Relaxed structures from a DFT study of the etch step (*O)3Si(OH) + COF2(g) → (*O)3SiF + COF(OH)(g) (COF2 replacing OH) on amorphous SiO2 with 4.1 OH per nm²

They can include metastable forms and reference structures, such as a clean host or a free molecule. Learned potentials proposed many of the starting structures, and made any amorphous part.

A slab (1 C, 2 F, 12 H, 61 O and 29 Si atoms), relaxed in r2SCAN+rVV10 with the first 34 atoms held:
105
Lattice="12.0481 0 0 -0.1842 12.0409 0 0 0 27.5" pbc="T T F"
H 6.495 8.504 6
H 1.397 2.37 6.221
H 5.891 4.253 6.189
H 11.44 11.547 6.235
O 0.269 11.591 6.618
O 0.771 2.226 6.933
O 8.161 3.645 7.092
H 10.633 4.226 7.212
Si 6.606 3.958 7.436
Si 6.571 8.685 7.449
Si 0.771 0.764 7.654
O 7.192 10.182 7.743
H 2.94 4.14 7.884
Si 9.444 3.98 8.027
O 5.941 2.668 8.148
O 7.549 7.546 8.092
O 5.076 8.57 8.086
O 2.237 0.405 8.21
O 6.488 5.182 8.481
O 9.145 0.083 8.704
O 11.695 0.874 8.784
O 9.067 5.368 8.81
O 3.884 10.753 8.875
O 9.703 2.679 8.951
Si 7.654 6.183 8.968
Si 7.948 10.878 9
Si 3.326 0.06 9.347
Si 10.2 1.178 9.301
Si 4.285 9.267 9.312
O 8.806 9.659 9.647
O 2.968 8.441 9.835
O 6.863 11.426 10.101
O 5.329 9.28 10.562
O 2.308 11.819 10.685
Si 3.013 4.295 9.331
O 3.011 5.892 9.46
O 4.471 1.164 9.66
Si 5.365 2.515 9.668
O 4.383 3.747 9.988
O 1.806 3.596 10.16
O 7.32 6.418 10.536
Si 2.852 7.02 10.572
O 6.532 2.625 10.804
O 10.349 1.091 10.902
Si 9.2 9.471 11.214
O 1.41 6.783 11.281
O 10.689 9.988 11.495
O 11.73 3.269 11.559
O 4.136 7.029 11.576
Si 1.298 3.308 11.674
O 9.001 7.958 11.713
Si 7.109 11.489 11.705
O 9.046 3.178 11.775
Si 10.453 2.353 11.921
Si 4.961 8.402 11.911
O 7.961 0.863 12.04
Si 7.611 2.437 12.002
Si 7.654 7.083 11.965
Si 2.014 0.281 12.143
O 8.185 10.363 12.102
O 1.953 1.914 12.22
O 0.339 11.78 12.37
O 6.408 8 12.49
O 1.689 4.57 12.653
Si 1.181 6.121 12.749
O 5.869 11.319 12.729
O 3.969 9.258 12.85
Si 11.433 10.567 12.806
O 7.935 6.05 13.17
O 2.771 11.624 13.268
O 10.717 1.811 13.409
O 11.716 6.144 13.354
O 0.24 9.307 13.353
O 7.127 2.768 13.512
O 1.969 7.169 13.723
O 10.372 11.211 13.87
Si 3.374 10.279 13.958
Si 1.179 8.456 14.368
Si 5.957 11.279 14.38
Si 10.31 0.672 14.486
H 8.028 10.426 14.53
Si 8.237 6.466 14.726
O 9.701 7.193 14.743
O 8.752 0.954 14.822
Si 11.195 6.62 14.838
O 6.229 0.735 14.948
Si 7.387 1.853 14.853
O 2.289 9.498 14.885
O 7.138 10.27 14.87
O 4.578 10.677 14.94
H 7.03 8.341 15.142
O 7.11 7.402 15.37
O 0.156 7.763 15.425
O 8.352 5.114 15.63
O 11.226 0.763 15.806
H 9.258 4.935 15.939
O 11.089 5.347 15.851
H 7.535 3.733 15.993
H 11.85 4.815 16.091
O 7.326 2.785 16.158
H 10.98 1.445 16.446
O 10.035 2.808 17.422
C 9.069 2.501 18.034
F 8.636 1.282 18.203
F 8.328 3.321 18.724

A slab (1 C, 2 F, 12 H, 61 O and 29 Si atoms), relaxed in r2SCAN+rVV10 with the first 34 atoms held:
105
Lattice="12.0481 0 0 -0.1842 12.0409 0 0 0 27.5" pbc="T T F"
H 6.495 8.504 6
H 1.397 2.37 6.221
H 5.891 4.253 6.189
H 11.44 11.547 6.235
O 0.269 11.591 6.618
O 0.771 2.226 6.933
O 8.161 3.645 7.092
H 10.633 4.226 7.212
Si 6.606 3.958 7.436
Si 6.571 8.685 7.449
Si 0.771 0.764 7.654
O 7.192 10.182 7.743
H 2.94 4.14 7.884
Si 9.444 3.98 8.027
O 5.941 2.668 8.148
O 7.549 7.546 8.092
O 5.076 8.57 8.086
O 2.237 0.405 8.21
O 6.488 5.182 8.481
O 9.145 0.083 8.704
O 11.695 0.874 8.784
O 9.067 5.368 8.81
O 3.884 10.753 8.875
O 9.703 2.679 8.951
Si 7.654 6.183 8.968
Si 7.948 10.878 9
Si 3.326 0.06 9.347
Si 10.2 1.178 9.301
Si 4.285 9.267 9.312
O 8.806 9.659 9.647
O 2.968 8.441 9.835
O 6.863 11.426 10.101
O 5.329 9.28 10.562
O 2.308 11.819 10.685
Si 3.015 4.295 9.33
O 3.014 5.892 9.456
O 4.472 1.164 9.661
Si 5.366 2.516 9.669
O 4.384 3.747 9.988
O 1.807 3.595 10.158
O 7.32 6.418 10.536
Si 2.852 7.019 10.569
O 6.532 2.631 10.806
O 10.349 1.091 10.902
Si 9.198 9.474 11.215
O 1.408 6.78 11.274
O 10.685 9.991 11.499
O 11.731 3.268 11.555
O 4.135 7.028 11.575
Si 1.299 3.306 11.671
O 8.999 7.96 11.714
Si 7.107 11.49 11.706
O 9.049 3.177 11.785
Si 10.456 2.351 11.922
Si 4.959 8.402 11.91
O 7.96 0.865 12.031
Si 7.611 2.438 12.005
Si 7.653 7.085 11.964
Si 2.014 0.278 12.143
O 8.181 10.364 12.103
O 1.953 1.912 12.22
O 0.339 11.776 12.368
O 6.406 8 12.489
O 1.689 4.567 12.651
Si 1.178 6.118 12.741
O 5.867 11.327 12.732
O 3.966 9.256 12.848
Si 11.432 10.568 12.811
O 7.935 6.054 13.171
O 11.712 6.135 13.342
O 2.767 11.62 13.27
O 10.731 1.812 13.409
O 0.233 9.304 13.358
O 7.125 2.761 13.517
O 1.964 7.165 13.716
O 10.383 11.219 13.881
Si 3.368 10.273 13.959
Si 1.173 8.447 14.368
Si 5.948 11.282 14.385
Si 10.305 0.686 14.488
H 8.023 10.45 14.554
Si 8.229 6.474 14.727
O 8.732 0.914 14.783
Si 11.191 6.601 14.829
O 9.701 7.185 14.755
Si 7.388 1.841 14.854
O 2.284 9.49 14.884
O 7.13 10.272 14.872
O 4.572 10.673 14.94
O 6.215 0.738 14.957
H 7.031 8.36 15.136
O 7.106 7.42 15.362
O 0.15 7.744 15.42
O 8.33 5.124 15.635
O 11.189 0.892 15.817
O 11.096 5.308 15.824
H 11.813 4.672 15.874
H 9.238 4.943 15.93
H 7.557 3.716 16.007
O 7.378 2.762 16.166
H 10.706 0.94 16.654
O 9.352 1.208 17.959
F 9.456 3.422 17.965
C 8.908 2.26 18.254
F 7.856 2.466 18.99

A slab (1 C, 2 F, 12 H, 61 O and 29 Si atoms), relaxed in r2SCAN+rVV10 with the first 34 atoms held:
105
Lattice="12.0481 0 0 -0.1842 12.0409 0 0 0 27.5" pbc="T T F"
H 6.495 8.504 6
H 1.397 2.37 6.221
H 5.891 4.253 6.189
H 11.44 11.547 6.235
O 0.269 11.591 6.618
O 0.771 2.226 6.933
O 8.161 3.645 7.092
H 10.633 4.226 7.212
Si 6.606 3.958 7.436
Si 6.571 8.685 7.449
Si 0.771 0.764 7.654
O 7.192 10.182 7.743
H 2.94 4.14 7.884
Si 9.444 3.98 8.027
O 5.941 2.668 8.148
O 7.549 7.546 8.092
O 5.076 8.57 8.086
O 2.237 0.405 8.21
O 6.488 5.182 8.481
O 9.145 0.083 8.704
O 11.695 0.874 8.784
O 9.067 5.368 8.81
O 3.884 10.753 8.875
O 9.703 2.679 8.951
Si 7.654 6.183 8.968
Si 7.948 10.878 9
Si 3.326 0.06 9.347
Si 10.2 1.178 9.301
Si 4.285 9.267 9.312
O 8.806 9.659 9.647
O 2.968 8.441 9.835
O 6.863 11.426 10.101
O 5.329 9.28 10.562
O 2.308 11.819 10.685
Si 3.011 4.293 9.329
O 2.998 5.888 9.468
O 4.471 1.166 9.662
Si 5.363 2.518 9.668
O 4.385 3.752 9.986
O 1.808 3.57 10.144
O 7.344 6.419 10.544
Si 2.841 7.022 10.577
O 6.528 2.637 10.808
O 10.352 1.09 10.901
Si 9.196 9.488 11.215
O 1.401 6.791 11.288
O 10.687 10.007 11.466
O 11.749 3.256 11.565
O 4.128 7.032 11.58
O 9.061 3.192 11.735
Si 1.318 3.3 11.668
O 9.013 7.977 11.732
Si 7.104 11.5 11.707
Si 10.459 2.358 11.91
Si 4.96 8.4 11.911
O 7.966 0.874 12.028
Si 7.631 2.449 11.983
Si 7.671 7.095 11.972
Si 2.009 0.282 12.138
O 8.172 10.369 12.099
O 1.979 1.913 12.223
O 0.32 11.813 12.34
O 6.406 7.99 12.487
O 1.725 4.566 12.623
Si 1.169 6.098 12.745
O 5.851 11.368 12.729
Si 11.452 10.57 12.77
O 3.986 9.254 12.871
O 7.976 6.088 13.196
O 11.701 6.086 13.336
O 0.283 9.322 13.288
O 2.734 11.598 13.268
O 10.676 1.826 13.411
O 7.205 2.787 13.513
O 1.937 7.145 13.737
O 10.401 11.188 13.856
Si 3.345 10.261 13.967
Si 1.132 8.436 14.353
Si 5.908 11.366 14.381
Si 10.337 0.644 14.46
O 8.757 0.839 14.802
Si 7.465 1.852 14.836
Si 8.174 6.481 14.77
O 6.216 0.828 14.944
Si 11.342 6.368 14.925
O 2.267 9.462 14.886
O 7.136 10.428 14.899
O 4.544 10.73 14.935
H 7.993 10.872 14.904
H 7.391 8.72 14.955
O 9.751 6.468 15.09
O 7.436 7.801 15.271
O 0.036 7.774 15.352
O 7.454 5.33 15.703
O 11.264 0.732 15.771
O 11.95 5.202 15.855
H 7.522 3.767 15.95
O 7.609 2.796 16.126
H 11.37 4.538 16.242
H 6.696 5.69 16.172
H 11.182 1.524 16.315
O 10.404 3.113 17.116
C 9.475 2.999 17.845
F 8.787 3.987 18.337
F 9.063 1.878 18.358

A slab (1 C, 2 F, 12 H, 61 O and 29 Si atoms), relaxed in r2SCAN+rVV10 with the first 34 atoms held:
105
Lattice="12.0481 0 0 -0.1842 12.0409 0 0 0 27.5" pbc="T T F"
H 6.495 8.504 6
H 1.397 2.37 6.221
H 5.891 4.253 6.189
H 11.44 11.547 6.235
O 0.269 11.591 6.618
O 0.771 2.226 6.933
O 8.161 3.645 7.092
H 10.633 4.226 7.212
Si 6.606 3.958 7.436
Si 6.571 8.685 7.449
Si 0.771 0.764 7.654
O 7.192 10.182 7.743
H 2.94 4.14 7.884
Si 9.444 3.98 8.027
O 5.941 2.668 8.148
O 7.549 7.546 8.092
O 5.076 8.57 8.086
O 2.237 0.405 8.21
O 6.488 5.182 8.481
O 9.145 0.083 8.704
O 11.695 0.874 8.784
O 9.067 5.368 8.81
O 3.884 10.753 8.875
O 9.703 2.679 8.951
Si 7.654 6.183 8.968
Si 7.948 10.878 9
Si 3.326 0.06 9.347
Si 10.2 1.178 9.301
Si 4.285 9.267 9.312
O 8.806 9.659 9.647
O 2.968 8.441 9.835
O 6.863 11.426 10.101
O 5.329 9.28 10.562
O 2.308 11.819 10.685
Si 3.013 4.295 9.331
O 3.011 5.892 9.459
O 4.471 1.164 9.66
Si 5.365 2.515 9.668
O 4.383 3.747 9.988
O 1.806 3.596 10.16
O 7.32 6.418 10.536
Si 2.852 7.02 10.572
O 6.531 2.625 10.804
O 10.348 1.09 10.902
Si 9.199 9.472 11.214
O 1.409 6.784 11.281
O 10.688 9.989 11.496
O 11.73 3.267 11.558
O 4.135 7.029 11.576
Si 1.298 3.308 11.674
O 9 7.958 11.714
Si 7.109 11.489 11.705
O 9.046 3.178 11.776
Si 10.453 2.352 11.921
Si 4.961 8.402 11.911
O 7.96 0.863 12.041
Si 7.611 2.437 12.002
Si 7.654 7.083 11.965
Si 2.013 0.281 12.143
O 8.183 10.363 12.102
O 1.954 1.915 12.22
O 0.338 11.781 12.369
O 6.407 7.999 12.49
O 1.687 4.57 12.653
Si 1.179 6.121 12.748
O 5.867 11.32 12.728
O 3.968 9.257 12.849
Si 11.433 10.569 12.807
O 7.935 6.05 13.17
O 2.77 11.623 13.268
O 10.716 1.812 13.41
O 11.715 6.145 13.353
O 0.24 9.309 13.353
O 7.127 2.767 13.513
O 1.967 7.169 13.722
O 10.372 11.213 13.872
Si 3.373 10.278 13.958
Si 1.179 8.456 14.368
Si 5.956 11.278 14.379
Si 10.311 0.675 14.489
H 8.027 10.425 14.529
Si 8.237 6.465 14.726
O 9.7 7.192 14.745
O 8.753 0.957 14.826
Si 11.195 6.62 14.838
O 6.231 0.733 14.948
Si 7.386 1.853 14.854
O 2.289 9.498 14.885
O 7.138 10.268 14.867
O 4.578 10.676 14.939
H 7.028 8.338 15.142
O 7.109 7.4 15.37
O 0.154 7.764 15.424
O 8.352 5.112 15.629
O 11.227 0.767 15.808
O 11.09 5.346 15.85
H 9.258 4.931 15.936
H 7.529 3.735 15.992
H 11.85 4.811 16.083
O 7.319 2.787 16.158
H 10.968 1.435 16.457
O 10.026 2.805 17.419
C 9.055 2.532 18.039
F 8.604 1.326 18.244
F 8.327 3.385 18.703

A slab (1 F, 11 H, 59 O and 29 Si atoms), relaxed in r2SCAN+rVV10 with the first 34 atoms held:
100
Lattice="12.0481 0 0 -0.1842 12.0409 0 0 0 27.5" pbc="T T F"
H 6.495 8.504 6
H 1.397 2.37 6.221
H 5.891 4.253 6.189
H 11.44 11.547 6.235
O 0.269 11.591 6.618
O 0.771 2.226 6.933
O 8.161 3.645 7.092
H 10.633 4.226 7.212
Si 6.606 3.958 7.436
Si 6.571 8.685 7.449
Si 0.771 0.764 7.654
O 7.192 10.182 7.743
H 2.94 4.14 7.884
Si 9.444 3.98 8.027
O 5.941 2.668 8.148
O 7.549 7.546 8.092
O 5.076 8.57 8.086
O 2.237 0.405 8.21
O 6.488 5.182 8.481
O 9.145 0.083 8.704
O 11.695 0.874 8.784
O 9.067 5.368 8.81
O 3.884 10.753 8.875
O 9.703 2.679 8.951
Si 7.654 6.183 8.968
Si 7.948 10.878 9
Si 3.326 0.06 9.347
Si 10.2 1.178 9.301
Si 4.285 9.267 9.312
O 8.806 9.659 9.647
O 2.968 8.441 9.835
O 6.863 11.426 10.101
O 5.329 9.28 10.562
O 2.308 11.819 10.685
Si 3.014 4.297 9.33
O 3.009 5.893 9.46
O 4.473 1.164 9.661
Si 5.363 2.517 9.668
O 4.387 3.751 9.987
O 1.81 3.587 10.153
O 7.312 6.427 10.53
Si 2.847 7.02 10.575
O 6.524 2.62 10.819
O 10.334 1.089 10.903
Si 9.2 9.467 11.213
O 1.408 6.787 11.283
O 11.732 3.266 11.537
O 10.684 9.994 11.491
O 4.138 7.027 11.572
Si 1.301 3.312 11.67
O 8.996 7.958 11.714
Si 7.103 11.48 11.703
O 9.042 3.173 11.774
Si 10.457 2.359 11.912
Si 4.96 8.399 11.911
Si 7.611 2.436 12.007
Si 7.652 7.078 11.962
Si 2.008 0.283 12.141
O 7.939 0.856 12.075
O 8.186 10.362 12.105
O 1.954 1.915 12.216
O 0.326 11.794 12.363
O 6.408 7.998 12.495
O 1.689 4.572 12.639
O 5.856 11.289 12.714
Si 1.169 6.12 12.753
Si 11.436 10.569 12.8
O 3.965 9.252 12.852
O 7.933 6.017 13.136
O 11.707 6.158 13.341
O 0.253 9.321 13.339
O 2.756 11.615 13.267
O 10.723 1.824 13.401
O 7.155 2.763 13.54
O 1.966 7.17 13.719
O 10.369 11.211 13.873
Si 3.354 10.266 13.958
Si 1.163 8.444 14.366
H 7.967 10.26 14.354
Si 5.949 11.225 14.361
Si 10.358 0.687 14.477
Si 8.26 6.363 14.708
O 9.692 7.134 14.735
Si 7.419 1.787 14.819
O 7.132 10.216 14.837
O 6.263 0.687 14.922
O 8.811 0.975 14.88
Si 11.201 6.573 14.863
O 2.272 9.494 14.888
O 4.562 10.673 14.939
H 6.989 8.174 15.197
O 7.102 7.236 15.401
O 0.124 7.778 15.41
O 8.511 4.991 15.529
O 11.338 0.91 15.737
H 7.79 4.442 15.849
O 11.315 5.323 15.868
H 10.488 4.845 16.017
F 7.287 2.698 16.105
H 11.418 0.235 16.411

A slab (1 F, 11 H, 59 O and 29 Si atoms), relaxed in r2SCAN+rVV10 with the first 34 atoms held:
100
Lattice="12.0481 0 0 -0.1842 12.0409 0 0 0 27.5" pbc="T T F"
H 6.495 8.504 6
H 1.397 2.37 6.221
H 5.891 4.253 6.189
H 11.44 11.547 6.235
O 0.269 11.591 6.618
O 0.771 2.226 6.933
O 8.161 3.645 7.092
H 10.633 4.226 7.212
Si 6.606 3.958 7.436
Si 6.571 8.685 7.449
Si 0.771 0.764 7.654
O 7.192 10.182 7.743
H 2.94 4.14 7.884
Si 9.444 3.98 8.027
O 5.941 2.668 8.148
O 7.549 7.546 8.092
O 5.076 8.57 8.086
O 2.237 0.405 8.21
O 6.488 5.182 8.481
O 9.145 0.083 8.704
O 11.695 0.874 8.784
O 9.067 5.368 8.81
O 3.884 10.753 8.875
O 9.703 2.679 8.951
Si 7.654 6.183 8.968
Si 7.948 10.878 9
Si 3.326 0.06 9.347
Si 10.2 1.178 9.301
Si 4.285 9.267 9.312
O 8.806 9.659 9.647
O 2.968 8.441 9.835
O 6.863 11.426 10.101
O 5.329 9.28 10.562
O 2.308 11.819 10.685
Si 3.015 4.295 9.33
O 3.007 5.891 9.457
O 4.472 1.165 9.661
Si 5.367 2.516 9.672
O 4.387 3.75 9.987
O 1.81 3.586 10.154
O 7.315 6.437 10.526
Si 2.851 7.019 10.572
O 6.52 2.618 10.83
O 10.334 1.092 10.904
Si 9.203 9.473 11.211
O 1.409 6.782 11.28
O 11.728 3.268 11.539
O 10.686 10.005 11.487
O 4.141 7.022 11.569
Si 1.297 3.304 11.667
O 9.008 7.964 11.714
Si 7.102 11.48 11.704
O 9.033 3.169 11.793
Si 10.449 2.36 11.916
Si 4.964 8.395 11.91
Si 7.599 2.431 12.032
Si 7.661 7.085 11.958
Si 2.012 0.278 12.143
O 7.94 0.852 12.073
O 8.188 10.363 12.105
O 1.951 1.912 12.22
O 0.332 11.788 12.371
O 6.413 7.997 12.492
O 1.689 4.564 12.644
Si 1.168 6.112 12.744
O 5.855 11.275 12.712
O 3.958 9.24 12.847
Si 11.431 10.571 12.803
O 7.958 6.018 13.115
O 11.707 6.123 13.346
O 0.235 9.311 13.34
O 2.762 11.609 13.269
O 10.736 1.823 13.402
O 7.133 2.744 13.559
O 1.953 7.16 13.722
O 10.37 11.213 13.878
Si 3.357 10.256 13.956
H 7.977 10.276 14.347
Si 1.15 8.44 14.364
Si 5.954 11.217 14.361
Si 10.349 0.693 14.478
Si 8.233 6.306 14.702
O 9.692 7.036 14.821
O 7.145 10.213 14.833
O 6.259 0.674 14.921
O 8.805 0.973 14.873
Si 7.408 1.795 14.858
Si 11.211 6.529 14.87
O 2.264 9.486 14.882
O 4.567 10.651 14.937
H 7.093 8.199 15.23
O 8.252 4.84 15.359
O 7.122 7.246 15.392
O 0.112 7.763 15.406
O 11.336 0.917 15.738
H 0.018 4.707 15.904
O 11.287 5.265 15.874
F 7.28 2.601 16.197
H 8.273 4.733 16.31
H 11.392 0.243 16.416

A slab (1 F, 11 H, 59 O and 29 Si atoms), relaxed in r2SCAN+rVV10 with the first 34 atoms held:
100
Lattice="12.0481 0 0 -0.1842 12.0409 0 0 0 27.5" pbc="T T F"
H 6.495 8.504 6
H 1.397 2.37 6.221
H 5.891 4.253 6.189
H 11.44 11.547 6.236
O 0.269 11.59 6.618
O 0.771 2.226 6.933
O 8.161 3.645 7.092
H 10.634 4.226 7.212
Si 6.606 3.958 7.436
Si 6.571 8.685 7.449
Si 0.771 0.764 7.654
O 7.192 10.182 7.744
H 2.94 4.14 7.884
Si 9.444 3.98 8.027
O 5.941 2.668 8.148
O 7.549 7.546 8.092
O 5.076 8.57 8.086
O 2.237 0.405 8.21
O 6.488 5.182 8.481
O 9.145 0.083 8.704
O 11.695 0.874 8.784
O 9.067 5.368 8.81
O 3.884 10.753 8.875
O 9.703 2.679 8.951
Si 7.654 6.183 8.968
Si 7.948 10.878 9
Si 3.326 0.06 9.346
Si 10.2 1.178 9.301
Si 4.285 9.267 9.312
O 8.806 9.659 9.647
O 2.968 8.441 9.835
O 6.863 11.426 10.101
O 5.329 9.28 10.562
O 2.308 11.819 10.685
Si 3.014 4.294 9.33
O 3.004 5.89 9.46
O 4.471 1.165 9.661
Si 5.366 2.516 9.672
O 4.386 3.75 9.987
O 1.808 3.586 10.154
O 7.306 6.443 10.522
Si 2.851 7.02 10.574
O 6.521 2.619 10.827
O 10.337 1.094 10.904
Si 9.201 9.471 11.212
O 1.41 6.786 11.287
O 11.726 3.273 11.542
O 10.685 9.999 11.491
O 4.14 7.024 11.571
Si 1.296 3.306 11.668
O 9.002 7.961 11.716
Si 7.102 11.48 11.704
O 9.032 3.169 11.794
Si 10.45 2.362 11.917
Si 4.964 8.397 11.912
Si 7.598 2.432 12.031
Si 7.656 7.081 11.956
Si 2.011 0.279 12.142
O 7.939 0.854 12.073
O 8.188 10.363 12.104
O 1.948 1.912 12.218
O 0.333 11.784 12.371
O 6.41 7.992 12.501
O 1.695 4.565 12.644
O 5.857 11.273 12.714
Si 1.178 6.113 12.751
O 3.958 9.244 12.847
Si 11.429 10.571 12.805
O 7.954 5.994 13.093
O 0.234 9.311 13.345
O 2.764 11.616 13.267
O 10.741 1.823 13.401
O 11.72 6.121 13.364
O 7.125 2.749 13.554
O 1.961 7.164 13.728
O 10.368 11.215 13.879
Si 3.363 10.265 13.954
Si 1.162 8.449 14.363
H 7.978 10.259 14.371
Si 5.96 11.217 14.364
Si 10.345 0.696 14.477
Si 8.282 6.24 14.675
O 9.695 7.065 14.784
O 7.138 10.204 14.842
O 6.262 0.676 14.918
O 8.804 0.987 14.871
Si 7.403 1.806 14.859
Si 11.213 6.561 14.87
O 2.27 9.497 14.882
O 4.57 10.657 14.937
H 7.036 8.033 15.241
O 8.457 4.769 15.303
O 7.129 7.088 15.414
O 0.129 7.773 15.417
O 11.331 0.917 15.74
O 11.242 5.308 15.903
H 9.074 4.669 16.033
H 0.027 4.896 16.14
F 7.267 2.615 16.19
H 11.373 0.248 16.425

A slab (1 F, 11 H, 59 O and 29 Si atoms), relaxed in r2SCAN+rVV10 with the first 34 atoms held:
100
Lattice="12.0481 0 0 -0.1842 12.0409 0 0 0 27.5" pbc="T T F"
H 6.495 8.504 6
H 1.397 2.37 6.221
H 5.891 4.253 6.189
H 11.44 11.547 6.235
O 0.269 11.591 6.618
O 0.771 2.226 6.933
O 8.161 3.645 7.092
H 10.633 4.226 7.212
Si 6.606 3.958 7.436
Si 6.571 8.685 7.449
Si 0.771 0.764 7.654
O 7.192 10.182 7.743
H 2.94 4.14 7.884
Si 9.444 3.98 8.027
O 5.941 2.668 8.148
O 7.549 7.546 8.092
O 5.076 8.57 8.086
O 2.237 0.405 8.21
O 6.488 5.182 8.481
O 9.145 0.083 8.704
O 11.695 0.874 8.784
O 9.067 5.368 8.81
O 3.884 10.753 8.875
O 9.703 2.679 8.951
Si 7.654 6.183 8.968
Si 7.948 10.878 9
Si 3.326 0.06 9.347
Si 10.2 1.178 9.301
Si 4.285 9.267 9.312
O 8.806 9.659 9.647
O 2.968 8.441 9.835
O 6.863 11.426 10.101
O 5.329 9.28 10.562
O 2.308 11.819 10.685
Si 3.016 4.297 9.33
O 3.012 5.892 9.458
O 4.472 1.164 9.66
Si 5.363 2.516 9.668
O 4.389 3.751 9.987
O 1.814 3.583 10.151
O 7.312 6.423 10.53
Si 2.847 7.019 10.573
O 6.523 2.616 10.818
O 10.334 1.089 10.903
Si 9.2 9.467 11.214
O 1.406 6.781 11.277
O 11.732 3.269 11.531
O 10.684 9.989 11.501
O 4.136 7.027 11.573
Si 1.301 3.309 11.667
O 8.995 7.956 11.711
Si 7.104 11.481 11.703
O 9.04 3.177 11.764
Si 10.455 2.364 11.905
Si 4.959 8.399 11.911
Si 7.612 2.437 12.005
Si 7.65 7.079 11.962
Si 2.006 0.277 12.143
O 7.94 0.857 12.082
O 8.185 10.362 12.103
O 1.947 1.911 12.219
O 0.326 11.784 12.369
O 6.407 7.998 12.492
O 1.692 4.569 12.637
Si 1.17 6.118 12.748
O 5.857 11.29 12.714
Si 11.428 10.567 12.814
O 3.968 9.253 12.853
O 7.929 6.024 13.143
O 11.708 6.145 13.339
O 2.756 11.612 13.268
O 10.717 1.835 13.398
O 0.232 9.318 13.369
O 7.16 2.774 13.537
O 1.963 7.171 13.711
O 10.355 11.225 13.869
Si 3.355 10.264 13.962
Si 1.16 8.438 14.378
H 7.996 10.306 14.422
Si 5.952 11.231 14.361
Si 10.363 0.692 14.48
Si 8.25 6.399 14.71
O 9.695 7.143 14.731
Si 7.422 1.804 14.821
O 7.132 10.223 14.845
O 6.275 0.694 14.916
O 8.827 1.019 14.908
Si 11.195 6.56 14.855
O 2.277 9.484 14.89
O 4.564 10.678 14.938
H 7.008 8.239 15.181
O 7.102 7.297 15.382
O 0.136 7.74 15.419
O 8.474 5.038 15.562
O 11.36 0.755 15.743
O 11.253 5.278 15.836
H 7.744 4.489 15.861
H 10.376 4.919 16.034
F 7.268 2.722 16.101
H 11.505 1.591 16.189

A molecule (1 C, 1 F, 1 H and 2 O atoms), relaxed in r2SCAN+rVV10:
5
pbc="F F F"
O 0.534 -0.245 -0.781
H 1.422 -0.102 -0.426
C -0.319 0.055 0.192
O -0.09 0.429 1.294
F -1.547 -0.137 -0.279

A molecule (1 C, 1 F, 1 H and 2 O atoms), relaxed in r2SCAN+rVV10:
5
pbc="F F F"
O 0.543 0.258 0.794
H -0.059 0.954 1.088
C 0.067 -0.306 -0.305
O 0.553 -1.185 -0.92
F -1.105 0.279 -0.656
